Relaxed surfaces of Hg4Te2SeS (I-42m)

Miller indices refer to the conventional cell with roughly a = 6.4 Å, c = 12.8 Å. A slab's termination, or an adsorbate's site, needn't be the most stable one. Unless it was free, the lattice is the bulk crystal's, which may come from another functional.

A (001) slab (8 Hg, 2 S, 2 Se and 4 Te atoms), relaxed in RPBE with the first 8 atoms held:
16
Lattice="6.4937 0 0 0 6.4937 0 0 0 27.2258" pbc="T T F"
Te 3.247 0 11.863
Te 0 3.247 11.863
Hg 1.671 1.671 13.613
Hg 4.823 4.823 13.613
Se 0 0 15.105
S 3.247 3.247 15.105
Hg 4.823 1.671 16.597
Hg 1.671 4.823 16.597
Hg 1.595 1.595 8.347
Se 3.345 3.345 8.484
S 6.425 6.425 8.597
Hg 4.887 1.597 10.098
Hg 1.597 4.887 10.098
Te 2.988 0.25 18.395
Te 0.25 2.988 18.395
Hg 4.899 4.899 18.683

A (001) slab with C added as an adsorbate (1 C, 8 Hg, 2 S, 2 Se and 4 Te atoms), relaxed in RPBE with the first 11 atoms held:
17
Lattice="6.4937 0 0 0 6.4937 0 0 0 27.2258" pbc="T T F"
Hg 4.899 4.899 7.293
Te 2.988 0.25 7.581
Te 0.25 2.988 7.581
Hg 4.823 1.671 9.379
Hg 1.671 4.823 9.379
Se 0 0 10.871
S 3.247 3.247 10.871
Hg 1.671 1.671 12.363
Hg 4.823 4.823 12.363
Te 3.247 0 14.112
Te 0 3.247 14.112
Hg 5.151 1.343 15.322
Hg 5.83 0.694 18.254
Se 2.479 4.03 18.671
C 2.853 3.97 20.341
S 3.199 3.917 21.868
Hg 6.448 0.663 23.411

A (001) slab with C added as an adsorbate (1 C, 8 Hg, 2 S, 2 Se and 4 Te atoms), relaxed in RPBE with the first 11 atoms held:
17
Lattice="6.4937 0 0 0 6.4937 0 0 0 27.2258" pbc="T T F"
Hg 4.899 4.899 7.293
Te 2.988 0.25 7.581
Te 0.25 2.988 7.581
Hg 4.823 1.671 9.379
Hg 1.671 4.823 9.379
Se 0 0 10.871
S 3.247 3.247 10.871
Hg 1.671 1.671 12.363
Hg 4.823 4.823 12.363
Te 3.247 0 14.112
Te 0 3.247 14.112
Hg 5.289 1.266 15.641
Hg 1.856 4.697 16.117
S 5.533 0.138 17.823
Hg 0.425 1.676 18.916
Se 2.435 4.382 18.858
C 1.696 3.094 19.759

A (001) slab (8 Hg, 2 S, 2 Se and 4 Te atoms), relaxed in RPBE with the first 11 atoms held:
16
Lattice="6.4937 0 0 0 6.4937 0 0 0 27.2258" pbc="T T F"
Hg 4.899 4.899 7.293
Te 2.988 0.25 7.581
Te 0.25 2.988 7.581
Hg 4.823 1.671 9.379
Hg 1.671 4.823 9.379
Se 0 0 10.871
S 3.247 3.247 10.871
Hg 1.671 1.671 12.363
Hg 4.823 4.823 12.363
Te 3.247 0 14.112
Te 0 3.247 14.112
Hg 4.882 1.6 15.875
Hg 1.594 4.888 15.881
S 6.426 6.426 17.376
Se 3.343 3.345 17.497
Hg 1.596 1.594 17.635

A (001) slab with N added as an adsorbate (8 Hg, 1 N, 2 S, 2 Se and 4 Te atoms), relaxed in RPBE with the first 11 atoms held:
17
Lattice="6.4937 0 0 0 6.4937 0 0 0 27.2258" pbc="T T F"
Hg 4.899 4.899 7.293
Te 2.988 0.25 7.581
Te 0.25 2.988 7.581
Hg 4.823 1.671 9.379
Hg 1.671 4.823 9.379
Se 0 0 10.871
S 3.247 3.247 10.871
Hg 1.671 1.671 12.363
Hg 4.823 4.823 12.363
Te 3.247 0 14.112
Te 0 3.247 14.112
Hg 4.395 2.083 15.6
Hg 1.427 5.124 15.988
Se 3.572 3.451 17.647
S 0.145 5.667 18.198
Hg 2.043 1.723 18.552
N 0.786 0.194 19.231

A (001) slab with N added as an adsorbate (8 Hg, 1 N, 2 S, 2 Se and 4 Te atoms), relaxed in RPBE with the first 11 atoms held:
17
Lattice="6.4937 0 0 0 6.4937 0 0 0 27.2258" pbc="T T F"
Hg 4.899 4.899 7.293
Te 2.988 0.25 7.581
Te 0.25 2.988 7.581
Hg 4.823 1.671 9.379
Hg 1.671 4.823 9.379
Se 0 0 10.871
S 3.247 3.247 10.871
Hg 1.671 1.671 12.363
Hg 4.823 4.823 12.363
Te 3.247 0 14.112
Te 0 3.247 14.112
Hg 4.402 2.131 15.602
Hg 1.648 4.829 16.082
Se 3.18 3.071 17.67
Hg 1.563 0.871 17.876
S 6.329 5.317 18.706
N 0.319 4.473 19.847

A (001) slab with Hg2SSe beyond the crystal's formula (10 Hg, 3 S, 3 Se and 4 Te atoms), relaxed in r2SCAN+rVV10:
20
Lattice="6.2893 0 0 0 6.2893 0 0 0 29.5992" pbc="T T F"
Hg 4.807 4.74 8.331
Se 3.079 3.016 8.419
S 0.167 0.1 8.49
Hg 4.881 1.579 9.956
Hg 1.674 4.782 9.96
Te 3.19 0.091 11.678
Te 0.065 3.206 11.685
Hg 4.578 4.626 13.324
Hg 1.532 1.572 13.417
S 3.145 3.094 14.8
Se 0 6.195 14.8
Hg 4.757 1.572 16.182
Hg 1.711 4.626 16.276
Te 3.099 0.091 17.921
Te 6.224 3.206 17.914
Hg 1.408 1.579 19.644
Hg 4.616 4.782 19.639
S 6.122 0.1 21.109
Se 3.21 3.016 21.18
Hg 1.482 4.74 21.269

A (001) slab with Hg4Te2 beyond the crystal's formula (8 Hg, 1 S, 1 Se and 4 Te atoms), relaxed in r2SCAN+rVV10:
14
Lattice="6.2893 0 0 0 6.2893 0 0 0 23.903" pbc="T T F"
Hg 0.248 6.148 6.405
Hg 4.999 1.491 8.531
Te 0.521 3.401 8.769
Te 3.034 6.03 8.775
Hg 4.888 4.664 10.434
Hg 1.826 1.609 10.582
Se 0.141 0 11.952
S 3.417 3.145 11.952
Hg 1.826 4.681 13.321
Hg 4.888 1.625 13.469
Te 3.034 0.259 15.128
Te 0.521 2.889 15.134
Hg 4.999 4.798 15.372
Hg 0.248 0.141 17.498

A (001) slab with H added as an adsorbate (1 H, 8 Hg, 2 S, 2 Se and 4 Te atoms), relaxed in RPBE with the first 11 atoms held:
17
Lattice="6.4937 0 0 0 6.4937 0 0 0 27.2258" pbc="T T F"
Hg 4.899 4.899 7.293
Te 2.988 0.25 7.581
Te 0.25 2.988 7.581
Hg 4.823 1.671 9.379
Hg 1.671 4.823 9.379
Se 0 0 10.871
S 3.247 3.247 10.871
Hg 1.671 1.671 12.363
Hg 4.823 4.823 12.363
Te 3.247 0 14.112
Te 0 3.247 14.112
Hg 1.945 4.507 15.626
Hg 4.734 1.742 16.119
Se 3.169 3.807 17.847
Hg 1.53 2.221 18.82
S 0.037 0.631 19.763
H 5.691 1.579 20.246

A (001) slab with H added as an adsorbate (1 H, 8 Hg, 2 S, 2 Se and 4 Te atoms), relaxed in RPBE with the first 11 atoms held:
17
Lattice="6.4937 0 0 0 6.4937 0 0 0 27.2258" pbc="T T F"
Hg 4.899 4.899 7.293
Te 2.988 0.25 7.581
Te 0.25 2.988 7.581
Hg 4.823 1.671 9.379
Hg 1.671 4.823 9.379
Se 0 0 10.871
S 3.247 3.247 10.871
Hg 1.671 1.671 12.363
Hg 4.823 4.823 12.363
Te 3.247 0 14.112
Te 0 3.247 14.112
Hg 4.61 1.847 15.796
Hg 1.847 4.61 15.796
Se 3.5 3.5 17.712
Hg 2.007 2.007 19.03
S 0.567 0.567 20.255
H 1.011 1.011 21.455

A (001) slab with H added as an adsorbate (1 H, 8 Hg, 2 S, 2 Se and 4 Te atoms), relaxed in RPBE with the first 11 atoms held:
17
Lattice="6.4937 0 0 0 6.4937 0 0 0 27.2258" pbc="T T F"
Hg 4.899 4.899 7.293
Te 2.988 0.25 7.581
Te 0.25 2.988 7.581
Hg 4.823 1.671 9.379
Hg 1.671 4.823 9.379
Se 0 0 10.871
S 3.247 3.247 10.871
Hg 1.671 1.671 12.363
Hg 4.823 4.823 12.363
Te 3.247 0 14.112
Te 0 3.247 14.112
Hg 5.303 1.221 15.596
Hg 1.702 4.833 16.139
S 5.904 0.233 17.808
Hg 0.944 1.849 18.547
H 3.697 2.828 18.78
Se 2.544 3.643 19.239

A (001) slab with H added as an adsorbate (1 H, 8 Hg, 2 S, 2 Se and 4 Te atoms), relaxed in RPBE with the first 11 atoms held:
17
Lattice="6.4937 0 0 0 6.4937 0 0 0 27.2258" pbc="T T F"
Hg 4.899 4.899 7.293
Te 2.988 0.25 7.581
Te 0.25 2.988 7.581
Hg 4.823 1.671 9.379
Hg 1.671 4.823 9.379
Se 0 0 10.871
S 3.247 3.247 10.871
Hg 1.671 1.671 12.363
Hg 4.823 4.823 12.363
Te 3.247 0 14.112
Te 0 3.247 14.112
Hg 5.176 1.35 15.769
Hg 1.35 5.176 15.769
S 6.285 6.285 17.597
Hg 1.176 1.176 18.946
Se 2.625 2.625 20.36
H 2.049 2.049 21.6

A (001) slab with H added as an adsorbate (1 H, 8 Hg, 2 S, 2 Se and 4 Te atoms), relaxed in RPBE with the first 13 atoms held:
17
Lattice="6.4937 0 0 0 6.4937 0 0 0 27.2258" pbc="T T F"
Hg 1.595 1.595 7.097
Se 3.345 3.345 7.234
S 6.425 6.425 7.347
Hg 4.887 1.597 8.848
Hg 1.597 4.887 8.848
Te 3.247 0 10.613
Te 0 3.247 10.613
Hg 1.671 1.671 12.363
Hg 4.823 4.823 12.363
Se 0 0 13.855
S 3.247 3.247 13.855
Hg 4.823 1.671 15.347
Hg 1.671 4.823 15.347
Te 2.993 0.239 17.099
H 1.585 1.585 17.118
Te 0.239 2.993 17.099
Hg 4.935 4.935 18.564

A (100) slab (16 Hg, 4 S, 4 Se and 8 Te atoms), relaxed in r2SCAN+rVV10 with the first 12 atoms held:
32
Lattice="6.2893 0 0 0 12.4911 0 0 0 26.8387" pbc="T T F"
Se 0 0 11.894
Te 3.145 3.123 11.894
S 0 6.246 11.894
Te 3.145 9.368 11.894
Hg 1.525 4.822 13.419
Hg 4.764 7.67 13.419
Hg 4.67 1.424 13.514
Hg 1.62 11.067 13.514
S 3.145 0 15.039
Te 0 3.123 15.039
Se 3.145 6.246 15.039
Te 0 9.368 15.039
Hg 0.358 12.452 6.568
Hg 4.625 1.483 8.474
Te 0.196 3.348 8.481
Hg 4.594 7.704 8.523
Te 0.206 9.515 8.499
Se 2.905 5.955 8.856
S 2.99 12.322 8.87
Hg 1.495 1.508 10.249
Hg 1.463 7.717 10.343
Hg 4.795 10.961 10.259
Hg 4.88 4.705 10.365
Hg 4.374 10.691 16.467
Hg 1.64 1.396 16.627
Hg 4.65 4.734 16.703
Hg 1.724 7.869 16.716
S 6.167 6.439 18.017
Se 0.6 11.826 18.042
Te 3.324 2.913 18.429
Hg 1.46 4.746 18.355
Te 2.469 10.117 18.393

A (101) slab (24 Hg, 6 S, 6 Se and 12 Te atoms), relaxed in r2SCAN+rVV10 with the first 24 atoms held:
48
Lattice="6.2893 0 0 0 13.9851 0 0 0 31.1124" pbc="T T F"
Se 3.145 4.164 11.941
Se 0 11.157 11.941
Hg 4.764 2.164 12.747
Hg 1.62 9.156 12.747
Te 0 6.953 13.346
Te 3.145 13.946 13.346
Hg 1.525 4.708 14.028
Hg 4.67 11.7 14.028
S 0 2.75 14.75
S 3.145 9.743 14.75
Hg 1.525 0.792 15.472
Hg 4.67 7.785 15.472
Te 3.145 5.539 16.154
Te 0 12.532 16.154
Hg 4.764 3.336 16.752
Hg 1.62 10.329 16.752
Se 3.145 1.336 17.559
Se 0 8.328 17.559
Hg 1.62 6.328 18.365
Hg 4.764 13.321 18.365
Te 0 4.125 18.963
Te 3.145 11.118 18.963
Hg 1.525 1.879 19.646
Hg 4.67 8.872 19.646
Te 5.932 9.852 7.199
Te 2.96 2.825 7.435
Hg 4.853 4.429 8.254
Hg 1.49 8.885 8.763
Hg 4.074 0.765 8.96
S 3.058 12.511 9.07
S 0.212 5.739 9.297
Hg 5.04 10.929 9.533
Hg 1.542 3.567 9.855
Te 0.018 1.314 10.536
Te 3.378 8.598 10.619
Hg 1.74 12.981 11.129
Hg 4.71 6.175 11.165
S 0.215 13.705 20.197
S 3.162 6.841 20.348
Hg 4.528 4.701 21.112
Hg 1.738 11.431 21.404
Hg 1.214 7.553 21.695
Hg 4.829 13.312 21.844
Te 3.236 2.364 21.926
Te 5.948 9.718 22.061
Hg 1.367 4.021 22.716
Se 6.006 5.77 23.145
Se 3.03 12.589 23.303

A (211) slab (16 Hg, 4 S, 4 Se and 8 Te atoms), relaxed in r2SCAN+rVV10 with the first 12 atoms held:
32
Lattice="7.6671 0 0 -0.0715 11.7427 0 0 0 24.9024" pbc="T T F"
Hg 6.436 10.111 10.662
Te 3.762 10.901 10.912
Hg 4.997 5.743 11.205
Se 2.508 6.706 11.598
Hg 3.928 1.772 11.91
Te 1.254 2.511 12.284
Hg 2.339 9.197 12.618
S 7.596 10.058 12.97
Hg 1.348 5.074 13.406
Te 6.342 5.863 13.656
Hg 7.576 0.706 13.949
Se 5.088 1.669 14.342
S 2.154 8.329 7.478
Te 1.23 3.96 7.694
Hg 4.356 7.957 8.158
Se 7.31 11.593 8.557
Hg 3.506 3.415 8.854
Hg 1.895 10.42 8.944
Hg 1.545 6.29 9.193
Te 6.516 7.452 9.52
Hg 0.247 2.084 9.756
S 5.349 3.242 10.292
Te 3.812 8.823 15
Hg 3.351 11.534 15.344
S 2.862 5.062 15.464
Hg 5.439 4.062 15.552
Hg 6.912 9.612 16.032
Hg 1.721 7.472 16.162
Hg 1.453 3.355 16.472
Te 1.108 0.683 16.557
Se 7.221 7.011 17.409
Te 6.87 4.496 17.882

A (310) slab (24 Hg, 6 S, 6 Se and 12 Te atoms), relaxed in r2SCAN+rVV10 with the first 16 atoms held:
48
Lattice="11.7429 0 0 -5.0994 10.5779 0 0 0 25.2885" pbc="T T F"
Hg 2.492 0.116 11.108
Te -0.865 4.231 11.138
Te 2.456 9.52 11.138
Hg 5.713 5.469 11.168
Se 0 0 12.132
S 3.322 5.289 12.132
Hg -1.672 6.743 12.072
Hg 6.8 1.423 12.192
Te 4.187 1.058 13.127
Te 7.509 6.347 13.127
Hg 2.446 7.521 13.097
Hg -0.978 2.296 13.156
S 8.374 2.116 14.121
Hg 3.381 3.57 14.061
Se -0.047 7.405 14.121
Hg 6.754 8.827 14.181
Te 9.167 5.198 6.687
Te 0.642 10.405 6.68
Se 1.368 6.169 8.132
S 9.89 0.965 8.203
Hg 0.419 1.492 8.438
Hg 6.192 1.722 8.417
Hg 3.736 6.756 8.388
Hg -2.197 7.082 8.449
Hg 9.467 3.493 8.77
Hg 0.983 8.786 8.832
Te 2.879 2.127 9.074
Te 6.185 7.409 9.074
Hg 5.033 9.765 10.125
Se 6.971 3.259 10.249
Hg 1.764 4.457 10.239
S -1.486 8.53 10.231
Hg 8.265 4.434 15.009
Hg -0.205 9.794 15.091
Te 0.868 3.092 15.195
Te 4.176 8.436 15.196
Se 5.134 4.699 15.869
S -3.268 9.843 15.911
Hg 8.529 0.303 16.265
Hg 0.118 5.481 16.351
Hg -3.016 7.641 16.836
Hg 5.4 2.413 16.855
Hg 0.115 0.568 17.011
Hg 3.296 5.977 17.023
Te 9.186 5.127 17.485
Te 0.792 10.49 17.528
Se 9.903 1.597 18.047
S 1.372 6.882 17.969
